Relaxed structures from a DFT study of interstitial C at the ⟨100⟩ edge dislocation in Mo (Im-3m)

They can include metastable forms and reference structures, such as a clean host or a free molecule. Learned potentials proposed many of the starting structures, and made any amorphous part.

The defect in the dipole's cell (CMo588), relaxed in PBEsol with the first 382 atoms held:
589
Lattice="33.1361 0 0 0.0801 30.9729 2.2131 0 0 8.8525" pbc="T T T"
Mo 2.434 0.115 2.214
Mo 5.752 0.269 2.214
Mo 12.323 0.321 2.215
Mo 9.05 0.395 2.215
Mo 30.522 2.029 2.214
Mo 0.67 2.172 2.214
Mo 3.99 2.324 2.214
Mo 14.122 2.3 2.215
Mo 7.349 2.524 2.214
Mo 10.694 2.629 2.215
Mo 22.416 4.029 2.215
Mo 25.617 4.036 2.215
Mo 19.206 4.133 2.215
Mo 28.83 4.128 2.214
Mo 15.973 4.303 2.215
Mo 32.056 4.253 2.214
Mo 2.166 4.386 2.214
Mo 5.458 4.538 2.214
Mo 12.685 4.525 2.216
Mo 8.857 4.796 2.215
Mo 24.039 6.228 2.215
Mo 20.884 6.273 2.215
Mo 27.196 6.273 2.215
Mo 17.724 6.394 2.215
Mo 30.359 6.372 2.214
Mo 0.39 6.494 2.215
Mo 3.573 6.622 2.215
Mo 11.289 6.626 2.218
Mo 14.548 6.554 2.215
Mo 6.757 6.777 2.215
Mo 19.416 8.543 2.215
Mo 22.511 8.459 2.215
Mo 25.614 8.457 2.215
Mo 28.721 8.528 2.214
Mo 31.82 8.642 2.214
Mo 16.344 8.687 2.215
Mo 1.76 8.773 2.214
Mo 13.34 8.846 2.216
Mo 4.787 8.926 2.214
Mo 7.712 9.121 2.216
Mo 10.466 9.086 2.216
Mo 21.018 10.728 2.215
Mo 24.078 10.677 2.214
Mo 27.144 10.715 2.214
Mo 30.202 10.817 2.214
Mo 17.98 10.856 2.215
Mo 0.104 10.951 2.214
Mo 14.979 11.032 2.215
Mo 3.113 11.105 2.214
Mo 12.019 11.245 2.215
Mo 6.087 11.284 2.215
Mo 9.059 11.44 2.216
Mo 22.566 12.93 2.214
Mo 25.606 12.921 2.214
Mo 19.54 13.039 2.215
Mo 28.644 13.005 2.214
Mo 31.664 13.139 2.214
Mo 16.539 13.212 2.215
Mo 1.531 13.295 2.214
Mo 13.554 13.409 2.215
Mo 4.524 13.46 2.214
Mo 7.526 13.598 2.215
Mo 10.556 13.59 2.215
Mo 30.127 15.33 2.214
Mo 33.128 15.487 2.214
Mo 2.993 15.645 2.214
Mo 15.066 15.583 2.214
Mo 6.005 15.781 2.215
Mo 9.036 15.83 2.215
Mo 12.066 15.757 2.214
Mo 31.589 17.68 2.214
Mo 1.456 17.835 2.215
Mo 4.477 17.969 2.215
Mo 10.555 18.044 2.214
Mo 7.514 18.054 2.215
Mo 33.016 20.023 2.215
Mo 2.918 20.157 2.215
Mo 12.102 20.246 2.214
Mo 5.977 20.26 2.215
Mo 9.043 20.297 2.214
Mo 1.3 22.333 2.214
Mo 4.4 22.446 2.214
Mo 7.506 22.517 2.214
Mo 10.61 22.515 2.213
Mo 2.761 24.602 2.214
Mo 5.925 24.702 2.214
Mo 9.081 24.747 2.214
Mo 1.064 26.721 2.214
Mo 4.29 26.847 2.214
Mo 7.504 26.938 2.214
Mo 10.705 26.945 2.214
Mo 32.45 28.802 2.214
Mo 2.599 28.945 2.214
Mo 5.874 29.08 2.214
Mo 12.366 29.101 2.214
Mo 9.124 29.161 2.214
Mo 0.778 0.038 4.427
Mo 4.091 0.192 4.427
Mo 13.983 0.196 4.428
Mo 7.407 0.346 4.428
Mo 10.68 0.395 4.428
Mo 28.881 1.958 4.428
Mo 32.161 2.1 4.427
Mo 2.322 2.247 4.427
Mo 15.801 2.174 4.428
Mo 5.661 2.414 4.427
Mo 12.339 2.514 4.428
Mo 9 2.595 4.428
Mo 24.013 4.018 4.428
Mo 20.811 4.069 4.428
Mo 27.222 4.077 4.428
Mo 17.583 4.215 4.428
Mo 30.44 4.188 4.428
Mo 0.538 4.319 4.428
Mo 14.342 4.405 4.428
Mo 3.791 4.456 4.427
Mo 7.144 4.661 4.428
Mo 10.455 4.899 4.429
Mo 22.459 6.238 4.428
Mo 25.615 6.241 4.428
Mo 19.301 6.326 4.428
Mo 28.774 6.317 4.427
Mo 31.938 6.432 4.428
Mo 16.128 6.475 4.428
Mo 1.97 6.557 4.427
Mo 12.932 6.615 4.43
Mo 5.148 6.69 4.428
Mo 8.415 6.878 4.427
Mo 24.06 8.447 4.428
Mo 20.96 8.493 4.428
Mo 27.167 8.486 4.428
Mo 17.872 8.609 4.428
Mo 30.271 8.582 4.427
Mo 0.225 8.705 4.427
Mo 3.281 8.844 4.428
Mo 14.824 8.769 4.429
Mo 11.86 8.926 4.429
Mo 6.259 9.002 4.428
Mo 9.098 9.301 4.43
Mo 22.546 10.692 4.428
Mo 25.611 10.685 4.427
Mo 19.496 10.786 4.428
Mo 28.675 10.76 4.427
Mo 16.474 10.94 4.428
Mo 31.725 10.88 4.427
Mo 1.613 11.026 4.427
Mo 13.495 11.123 4.428
Mo 4.602 11.191 4.428
Mo 7.555 11.398 4.428
Mo 10.557 11.389 4.429
Mo 24.086 12.912 4.427
Mo 21.05 12.973 4.428
Mo 27.127 12.953 4.427
Mo 18.036 13.118 4.428
Mo 30.156 13.068 4.427
Mo 0.031 13.216 4.427
Mo 15.046 13.31 4.428
Mo 3.028 13.378 4.427
Mo 6.022 13.54 4.428
Mo 12.062 13.508 4.428
Mo 9.043 13.622 4.428
Mo 31.628 15.407 4.428
Mo 1.492 15.567 4.427
Mo 4.498 15.715 4.428
Mo 13.567 15.676 4.427
Mo 7.518 15.821 4.428
Mo 10.553 15.811 4.428
Mo 33.089 17.759 4.428
Mo 2.965 17.906 4.428
Mo 5.994 18.022 4.428
Mo 12.071 18.002 4.427
Mo 9.035 18.062 4.428
Mo 1.396 20.094 4.428
Mo 4.446 20.214 4.428
Mo 7.51 20.289 4.427
Mo 10.575 20.283 4.427
Mo 2.85 22.392 4.428
Mo 5.954 22.488 4.427
Mo 9.06 22.527 4.427
Mo 1.182 24.542 4.427
Mo 4.346 24.657 4.427
Mo 7.506 24.734 4.427
Mo 10.661 24.736 4.427
Mo 2.68 26.786 4.427
Mo 5.898 26.898 4.427
Mo 9.107 26.956 4.427
Mo 0.96 28.874 4.427
Mo 4.24 29.016 4.427
Mo 7.503 29.132 4.427
Mo 10.745 29.151 4.428
Mo 32.342 30.936 4.427
Mo 2.434 0.115 6.641
Mo 5.753 0.269 6.64
Mo 12.323 0.321 6.641
Mo 9.05 0.395 6.641
Mo 30.522 2.029 6.641
Mo 0.67 2.172 6.641
Mo 3.99 2.324 6.64
Mo 14.122 2.3 6.641
Mo 7.349 2.524 6.641
Mo 10.694 2.629 6.641
Mo 22.416 4.029 6.641
Mo 25.617 4.036 6.641
Mo 19.206 4.133 6.641
Mo 28.83 4.128 6.641
Mo 15.973 4.303 6.641
Mo 32.056 4.253 6.641
Mo 2.166 4.386 6.641
Mo 5.458 4.538 6.64
Mo 12.685 4.525 6.642
Mo 8.857 4.797 6.641
Mo 24.039 6.228 6.641
Mo 20.884 6.273 6.641
Mo 27.196 6.273 6.641
Mo 17.724 6.394 6.641
Mo 30.359 6.372 6.64
Mo 0.39 6.494 6.641
Mo 3.573 6.622 6.641
Mo 11.289 6.626 6.643
Mo 14.548 6.554 6.642
Mo 6.757 6.777 6.641
Mo 19.416 8.543 6.641
Mo 22.511 8.459 6.641
Mo 25.614 8.457 6.641
Mo 28.721 8.528 6.641
Mo 31.82 8.642 6.64
Mo 16.344 8.687 6.642
Mo 1.76 8.773 6.64
Mo 13.34 8.846 6.643
Mo 4.787 8.926 6.641
Mo 7.712 9.121 6.642
Mo 10.466 9.086 6.643
Mo 21.018 10.728 6.641
Mo 24.078 10.677 6.641
Mo 27.144 10.715 6.64
Mo 30.202 10.817 6.64
Mo 17.98 10.856 6.641
Mo 0.104 10.951 6.64
Mo 14.979 11.032 6.641
Mo 3.113 11.105 6.64
Mo 12.019 11.245 6.641
Mo 6.087 11.284 6.641
Mo 9.059 11.44 6.642
Mo 22.566 12.93 6.641
Mo 25.606 12.921 6.64
Mo 19.54 13.039 6.641
Mo 28.644 13.005 6.64
Mo 31.664 13.139 6.64
Mo 16.539 13.212 6.641
Mo 1.531 13.295 6.64
Mo 13.554 13.409 6.641
Mo 4.524 13.46 6.64
Mo 7.526 13.598 6.641
Mo 10.556 13.59 6.641
Mo 30.127 15.33 6.64
Mo 33.128 15.487 6.64
Mo 2.993 15.645 6.641
Mo 15.066 15.583 6.64
Mo 6.005 15.781 6.641
Mo 9.036 15.83 6.641
Mo 12.066 15.757 6.641
Mo 31.589 17.68 6.641
Mo 1.456 17.835 6.641
Mo 4.477 17.969 6.641
Mo 10.555 18.044 6.64
Mo 7.514 18.054 6.641
Mo 33.016 20.023 6.641
Mo 2.918 20.157 6.641
Mo 12.102 20.246 6.64
Mo 5.977 20.26 6.641
Mo 9.043 20.297 6.64
Mo 1.3 22.333 6.641
Mo 4.4 22.446 6.641
Mo 7.506 22.517 6.64
Mo 10.61 22.515 6.64
Mo 2.761 24.602 6.641
Mo 5.925 24.702 6.64
Mo 9.081 24.747 6.64
Mo 1.064 26.721 6.64
Mo 4.29 26.847 6.64
Mo 7.504 26.938 6.64
Mo 10.705 26.945 6.64
Mo 32.45 28.802 6.641
Mo 2.599 28.945 6.64
Mo 5.874 29.08 6.64
Mo 12.366 29.101 6.641
Mo 9.124 29.161 6.64
Mo 0.778 0.038 8.854
Mo 4.091 0.192 8.854
Mo 13.983 0.196 8.854
Mo 7.407 0.346 8.854
Mo 10.68 0.395 8.855
Mo 28.881 1.958 8.855
Mo 32.161 2.1 8.854
Mo 2.322 2.247 8.854
Mo 15.801 2.174 8.855
Mo 5.661 2.414 8.854
Mo 12.339 2.514 8.855
Mo 9 2.595 8.855
Mo 24.013 4.018 8.855
Mo 20.811 4.069 8.854
Mo 27.222 4.077 8.854
Mo 17.583 4.215 8.854
Mo 30.44 4.188 8.854
Mo 0.538 4.319 8.854
Mo 14.341 4.405 8.855
Mo 3.791 4.456 8.854
Mo 7.144 4.661 8.855
Mo 10.456 4.897 8.856
Mo 22.459 6.238 8.855
Mo 25.615 6.241 8.855
Mo 19.301 6.326 8.855
Mo 28.774 6.317 8.854
Mo 31.938 6.432 8.855
Mo 16.128 6.475 8.855
Mo 1.97 6.557 8.854
Mo 12.932 6.615 8.857
Mo 5.148 6.69 8.855
Mo 8.415 6.878 8.854
Mo 24.06 8.447 8.855
Mo 20.96 8.493 8.855
Mo 27.167 8.486 8.854
Mo 17.872 8.609 8.855
Mo 30.271 8.582 8.854
Mo 0.225 8.705 8.854
Mo 3.281 8.844 8.854
Mo 14.824 8.769 8.856
Mo 11.86 8.926 8.856
Mo 6.259 9.002 8.855
Mo 9.098 9.301 8.856
Mo 22.546 10.692 8.854
Mo 25.611 10.685 8.854
Mo 19.496 10.786 8.855
Mo 28.675 10.76 8.854
Mo 16.474 10.94 8.855
Mo 31.725 10.88 8.854
Mo 1.613 11.026 8.854
Mo 13.495 11.123 8.855
Mo 4.602 11.192 8.854
Mo 7.555 11.398 8.854
Mo 10.557 11.389 8.855
Mo 24.086 12.912 8.854
Mo 21.05 12.973 8.854
Mo 27.127 12.953 8.854
Mo 18.036 13.118 8.855
Mo 30.156 13.068 8.854
Mo 0.031 13.216 8.854
Mo 15.046 13.31 8.855
Mo 3.028 13.378 8.854
Mo 6.022 13.54 8.855
Mo 12.062 13.508 8.855
Mo 9.043 13.622 8.855
Mo 31.628 15.407 8.854
Mo 1.492 15.567 8.854
Mo 4.498 15.715 8.855
Mo 13.567 15.676 8.854
Mo 7.518 15.821 8.855
Mo 10.553 15.811 8.854
Mo 33.089 17.759 8.855
Mo 2.965 17.906 8.854
Mo 5.994 18.022 8.855
Mo 12.071 18.002 8.854
Mo 9.035 18.062 8.854
Mo 1.396 20.094 8.855
Mo 4.446 20.214 8.854
Mo 7.51 20.289 8.854
Mo 10.575 20.283 8.854
Mo 2.85 22.392 8.854
Mo 5.954 22.488 8.854
Mo 9.06 22.527 8.854
Mo 1.182 24.542 8.854
Mo 4.346 24.657 8.854
Mo 7.506 24.734 8.854
Mo 10.661 24.736 8.853
Mo 2.68 26.786 8.854
Mo 5.898 26.898 8.854
Mo 9.107 26.956 8.854
Mo 0.96 28.874 8.854
Mo 4.24 29.016 8.854
Mo 7.503 29.132 8.854
Mo 10.745 29.151 8.854
Mo 32.342 30.936 8.854
Mo 15.678 0.062 2.215
Mo 23.997 1.816 2.215
Mo 20.754 1.874 2.214
Mo 27.248 1.898 2.215
Mo 17.47 2.063 2.215
Mo 24.086 15.144 2.214
Mo 21.055 15.213 2.214
Mo 27.115 15.197 2.214
Mo 18.053 15.387 2.215
Mo 22.565 17.378 2.214
Mo 25.594 17.381 2.216
Mo 28.595 17.518 2.215
Mo 19.562 17.551 2.212
Mo 16.578 17.76 2.215
Mo 13.579 17.935 2.214
Mo 24.065 19.533 2.219
Mo 21.084 19.7 2.217
Mo 27.029 19.702 2.216
Mo 18.133 19.938 2.214
Mo 30.005 19.872 2.215
Mo 15.138 20.119 2.214
Mo 22.64 21.795 2.159
Mo 25.399 21.871 2.223
Mo 19.771 22.12 2.203
Mo 28.328 22.052 2.216
Mo 31.358 22.201 2.215
Mo 16.774 22.287 2.212
Mo 13.704 22.433 2.214
Mo 26.369 24.21 2.209
Mo 18.578 24.42 2.202
Mo 29.549 24.353 2.214
Mo 32.73 24.479 2.214
Mo 15.403 24.582 2.214
Mo 12.239 24.703 2.214
Mo 24.256 26.204 2.197
Mo 20.482 26.414 2.219
Mo 27.667 26.442 2.214
Mo 30.957 26.588 2.215
Mo 17.163 26.668 2.212
Mo 13.92 26.842 2.213
Mo 22.434 28.349 2.231
Mo 25.778 28.464 2.209
Mo 19.023 28.664 2.214
Mo 29.135 28.652 2.215
Mo 15.658 28.909 2.214
Mo 24.072 30.588 2.212
Mo 20.797 30.654 2.215
Mo 27.371 30.708 2.214
Mo 17.449 30.908 2.214
Mo 30.688 30.86 2.214
Mo 21.899 24.251 2.276
Mo 22.375 1.826 4.428
Mo 25.619 1.845 4.427
Mo 19.115 1.96 4.427
Mo 22.569 15.163 4.427
Mo 25.604 15.156 4.427
Mo 19.552 15.291 4.428
Mo 28.623 15.261 4.427
Mo 16.558 15.484 4.428
Mo 24.081 17.351 4.427
Mo 27.098 17.441 4.427
Mo 21.058 17.451 4.427
Mo 30.092 17.599 4.428
Mo 18.071 17.657 4.427
Mo 15.083 17.856 4.427
Mo 22.561 19.574 4.426
Mo 25.55 19.6 4.427
Mo 19.609 19.811 4.427
Mo 28.512 19.788 4.427
Mo 31.505 19.949 4.428
Mo 16.638 20.031 4.427
Mo 13.621 20.189 4.427
Mo 23.958 21.748 4.426
Mo 21.247 22.023 4.426
Mo 26.837 21.982 4.427
Mo 29.829 22.132 4.427
Mo 18.307 22.198 4.426
Mo 32.893 22.268 4.428
Mo 15.252 22.365 4.427
Mo 12.162 22.483 4.427
C 22.381 23.935 4.427
Mo 24.713 24.132 4.428
Mo 27.977 24.288 4.428
Mo 20.137 24.364 4.425
Mo 31.151 24.417 4.428
Mo 16.989 24.499 4.427
Mo 13.819 24.65 4.427
Mo 22.7 26.041 4.426
Mo 25.989 26.345 4.427
Mo 29.333 26.52 4.428
Mo 18.771 26.577 4.427
Mo 32.583 26.654 4.427
Mo 15.539 26.76 4.428
Mo 12.312 26.906 4.427
Mo 24.133 28.403 4.427
Mo 20.78 28.46 4.428
Mo 27.472 28.567 4.429
Mo 30.801 28.729 4.428
Mo 17.32 28.8 4.427
Mo 14.007 29.013 4.428
Mo 22.441 30.586 4.428
Mo 25.722 30.634 4.428
Mo 19.135 30.778 4.427
Mo 29.032 30.784 4.428
Mo 15.68 0.06 6.641
Mo 23.997 1.817 6.641
Mo 20.755 1.874 6.641
Mo 27.248 1.897 6.641
Mo 17.471 2.062 6.641
Mo 24.087 15.143 6.64
Mo 21.055 15.213 6.641
Mo 27.115 15.197 6.639
Mo 18.053 15.387 6.641
Mo 22.565 17.378 6.639
Mo 25.594 17.381 6.639
Mo 28.595 17.518 6.64
Mo 19.562 17.551 6.642
Mo 16.577 17.76 6.639
Mo 13.579 17.935 6.641
Mo 24.065 19.534 6.635
Mo 21.084 19.699 6.636
Mo 27.029 19.702 6.639
Mo 18.133 19.938 6.64
Mo 30.004 19.871 6.64
Mo 15.138 20.119 6.64
Mo 25.4 21.872 6.63
Mo 19.771 22.12 6.648
Mo 28.328 22.052 6.64
Mo 31.358 22.201 6.64
Mo 16.773 22.287 6.641
Mo 13.704 22.433 6.639
Mo 21.896 24.248 6.574
Mo 26.368 24.21 6.646
Mo 29.549 24.353 6.641
Mo 32.731 24.479 6.641
Mo 15.404 24.581 6.639
Mo 12.239 24.703 6.641
Mo 20.482 26.413 6.634
Mo 27.667 26.441 6.642
Mo 30.957 26.588 6.64
Mo 17.163 26.668 6.642
Mo 13.92 26.842 6.641
Mo 22.435 28.349 6.624
Mo 25.778 28.464 6.647
Mo 19.023 28.664 6.641
Mo 29.135 28.652 6.641
Mo 15.658 28.909 6.642
Mo 24.071 30.588 6.643
Mo 20.797 30.655 6.64
Mo 27.371 30.708 6.641
Mo 17.448 30.907 6.641
Mo 30.688 30.86 6.641
Mo 22.64 21.794 6.692
Mo 18.578 24.42 6.651
Mo 24.254 26.205 6.657
Mo 22.375 1.826 8.853
Mo 25.619 1.845 8.854
Mo 19.115 1.96 8.854
Mo 22.569 15.162 8.853
Mo 25.604 15.154 8.853
Mo 19.553 15.29 8.854
Mo 28.623 15.261 8.853
Mo 16.559 15.484 8.854
Mo 24.078 17.353 8.853
Mo 27.098 17.438 8.853
Mo 21.056 17.458 8.853
Mo 30.091 17.598 8.854
Mo 18.07 17.658 8.853
Mo 15.082 17.856 8.853
Mo 22.564 19.574 8.853
Mo 25.563 19.582 8.854
Mo 19.62 19.84 8.853
Mo 28.516 19.786 8.854
Mo 31.507 19.949 8.854
Mo 16.642 20.031 8.853
Mo 13.623 20.189 8.853
Mo 24.039 21.689 8.852
Mo 21.247 22.035 8.852
Mo 26.864 21.979 8.853
Mo 29.838 22.131 8.854
Mo 18.289 22.199 8.852
Mo 32.894 22.268 8.854
Mo 15.245 22.367 8.853
Mo 12.16 22.482 8.853
Mo 24.704 24.128 8.854
Mo 20.192 24.347 8.852
Mo 27.975 24.287 8.853
Mo 31.15 24.417 8.854
Mo 16.994 24.501 8.853
Mo 13.82 24.651 8.853
Mo 22.587 26.137 8.853
Mo 25.986 26.321 8.854
Mo 29.332 26.521 8.854
Mo 18.816 26.567 8.853
Mo 32.584 26.654 8.854
Mo 15.549 26.76 8.854
Mo 12.312 26.906 8.853
Mo 24.106 28.388 8.854
Mo 20.783 28.465 8.853
Mo 27.462 28.565 8.854
Mo 30.801 28.729 8.854
Mo 17.336 28.794 8.853
Mo 14.008 29.013 8.854
Mo 22.439 30.581 8.854
Mo 25.714 30.635 8.854
Mo 19.139 30.777 8.854
Mo 29.031 30.784 8.854
